Relaxed surfaces of Rh3Se4As2 (Pbca)

Miller indices refer to the conventional cell with roughly a = 6.0 Å, b = 6.0 Å, c = 17.9 Å. A slab's termination, or an adsorbate's site, needn't be the most stable one. Unless it was free, the lattice is the bulk crystal's, which may come from another functional.

A (001) slab (8 As, 12 Rh and 16 Se atoms), relaxed in RPBE with the first 18 atoms held:
36
Lattice="6.0714 0 0 0 6.083 0 0 0 30.9676" pbc="T T F"
Se 0.853 3.807 5.914
Se 3.889 5.318 5.914
Rh 3.085 3.109 6.749
Rh 0.049 6.015 6.749
Se 2.383 0.729 7.273
Se 5.419 2.312 7.273
Se 2.36 3.761 9.042
Se 5.396 5.363 9.042
Rh 3.055 0.046 9.736
Rh 0.019 2.995 9.736
As 0.765 0.728 10.455
As 3.8 2.313 10.455
As 0.765 3.77 11.983
As 3.8 5.355 11.983
Rh 3.055 3.088 12.701
Rh 0.019 6.037 12.701
Se 2.361 0.705 13.426
Se 5.396 2.336 13.426
Se 2.312 3.775 15.059
Se 5.347 5.35 15.059
Rh 6.064 3.044 15.786
Rh 3.029 6.081 15.786
Se 0.717 0.74 16.525
Se 3.753 2.301 16.525
Se 0.664 3.741 18.158
Se 3.7 5.384 18.158
Rh 6.039 0.032 18.879
Rh 3.003 3.01 18.879
As 2.238 0.748 19.592
As 5.274 2.294 19.592
As 2.298 3.759 21.178
As 5.334 5.366 21.178
Rh 3.013 0.017 21.722
Rh 6.048 3.024 21.722
Se 0.756 0.724 22.563
Se 3.791 2.318 22.563

A (001) slab with OH added as an adsorbate (8 As, 1 H, 1 O, 12 Rh and 16 Se atoms), relaxed in RPBE with the first 18 atoms held:
38
Lattice="6.0714 0 0 0 6.083 0 0 0 30.9676" pbc="T T F"
Se 0.765 0.724 5.921
Se 3.801 2.317 5.921
Rh 3.023 0.015 6.764
Rh 6.058 3.026 6.764
As 2.309 3.754 7.31
As 5.345 5.37 7.31
As 2.252 0.743 8.895
As 5.288 2.299 8.895
Rh 6.052 0.046 9.61
Rh 3.016 2.995 9.61
Se 0.675 3.747 10.334
Se 3.711 5.378 10.334
Se 0.728 0.743 11.95
Se 3.764 2.299 11.95
Rh 3.036 0 12.688
Rh 0 3.042 12.688
Se 2.308 3.784 13.426
Se 5.343 5.34 13.426
Se 2.361 0.705 15.055
Se 5.4 2.339 15.055
Rh 3.058 3.087 15.772
Rh 0.02 6.041 15.768
As 0.764 3.77 16.498
As 3.801 5.354 16.496
As 0.772 0.725 18.024
As 3.813 2.315 18.024
Rh 3.063 0.035 18.725
Rh 0.03 3.002 18.735
Se 5.393 5.365 19.424
Se 2.388 3.748 19.452
Se 2.366 0.718 21.168
Se 5.42 2.321 21.151
Rh 0.015 6.022 21.712
Rh 3.047 3.116 21.763
Se 0.795 3.82 22.549
Se 3.836 5.385 22.569
O 3.633 2.538 23.646
H 2.863 2.597 24.239

A (001) slab with OH added as an adsorbate (8 As, 1 H, 1 O, 12 Rh and 16 Se atoms), relaxed in RPBE with the first 18 atoms held:
38
Lattice="6.0714 0 0 0 6.083 0 0 0 30.9676" pbc="T T F"
Se 0.853 3.807 5.914
Se 3.889 5.318 5.914
Rh 3.085 3.109 6.749
Rh 0.049 6.015 6.749
Se 2.383 0.729 7.273
Se 5.419 2.312 7.273
Se 2.36 3.761 9.042
Se 5.396 5.363 9.042
Rh 3.055 0.046 9.736
Rh 0.019 2.995 9.736
As 0.765 0.728 10.455
As 3.8 2.313 10.455
As 0.765 3.77 11.983
As 3.8 5.355 11.983
Rh 3.055 3.088 12.701
Rh 0.019 6.037 12.701
Se 2.361 0.705 13.426
Se 5.396 2.336 13.426
Se 2.314 3.772 15.061
Se 5.35 5.354 15.066
Rh 3.031 0.001 15.785
Rh 6.063 3.04 15.793
Se 0.716 0.732 16.531
Se 3.743 2.307 16.523
Se 0.647 3.731 18.177
Se 3.678 5.396 18.164
Rh 6.038 0.036 18.864
Rh 2.98 2.992 18.855
As 2.243 0.73 19.642
As 5.242 2.269 19.589
As 2.296 3.689 21.184
As 5.337 5.331 21.168
Rh 6.028 2.965 21.702
Rh 3.012 6.017 21.79
Se 0.712 0.656 22.596
Se 3.778 2.257 22.556
O 3.549 5.232 23.631
H 2.791 5.349 24.232

A (001) slab with O2H added as an adsorbate (8 As, 1 H, 2 O, 12 Rh and 16 Se atoms), relaxed in RPBE with the first 18 atoms held:
39
Lattice="6.0714 0 0 0 6.083 0 0 0 30.9676" pbc="T T F"
Se 0.765 0.724 5.921
Se 3.801 2.317 5.921
Rh 3.023 0.015 6.764
Rh 6.058 3.026 6.764
As 2.309 3.754 7.31
As 5.345 5.37 7.31
As 2.252 0.743 8.895
As 5.288 2.299 8.895
Rh 6.052 0.046 9.61
Rh 3.016 2.995 9.61
Se 0.675 3.747 10.334
Se 3.711 5.378 10.334
Se 0.728 0.743 11.95
Se 3.764 2.299 11.95
Rh 3.036 0 12.688
Rh 0 3.042 12.688
Se 2.308 3.784 13.426
Se 5.343 5.34 13.426
Se 2.36 0.706 15.054
Se 5.399 2.339 15.055
Rh 3.057 3.087 15.772
Rh 0.019 6.041 15.767
As 0.764 3.77 16.5
As 3.8 5.355 16.493
As 0.769 0.728 18.022
As 3.811 2.319 18.026
Rh 3.062 0.038 18.719
Rh 0.029 3.003 18.737
Se 5.392 5.365 19.42
Se 2.387 3.752 19.454
Se 2.353 0.709 21.152
Se 5.419 2.322 21.166
Rh 0.014 6.019 21.711
Rh 3.047 3.103 21.795
Se 0.792 3.825 22.56
Se 3.833 5.389 22.557
O 3.387 2.305 23.661
O 4.045 3.173 24.618
H 3.284 3.488 25.147

A (001) slab with O2H added as an adsorbate (8 As, 1 H, 2 O, 12 Rh and 16 Se atoms), relaxed in RPBE with the first 18 atoms held:
39
Lattice="6.0714 0 0 0 6.083 0 0 0 30.9676" pbc="T T F"
Se 0.853 3.807 5.914
Se 3.889 5.318 5.914
Rh 3.085 3.109 6.749
Rh 0.049 6.015 6.749
Se 2.383 0.729 7.273
Se 5.419 2.312 7.273
Se 2.36 3.761 9.042
Se 5.396 5.363 9.042
Rh 3.055 0.046 9.736
Rh 0.019 2.995 9.736
As 0.765 0.728 10.455
As 3.8 2.313 10.455
As 0.765 3.77 11.983
As 3.8 5.355 11.983
Rh 3.055 3.088 12.701
Rh 0.019 6.037 12.701
Se 2.361 0.705 13.426
Se 5.396 2.336 13.426
Se 2.311 3.773 15.059
Se 5.348 5.354 15.065
Rh 6.061 3.043 15.791
Rh 3.03 6.081 15.787
Se 0.715 0.733 16.53
Se 3.742 2.306 16.52
Se 0.644 3.737 18.169
Se 3.677 5.396 18.168
Rh 6.029 0.037 18.868
Rh 2.981 3 18.858
As 2.243 0.736 19.64
As 5.244 2.279 19.579
As 2.28 3.695 21.172
As 5.325 5.35 21.173
Rh 6.02 2.986 21.697
Rh 2.997 6.024 21.814
Se 0.697 0.705 22.572
Se 3.771 2.273 22.551
O 3.143 5.193 23.703
O 4.298 5.608 24.482
H 4.065 5.203 25.341
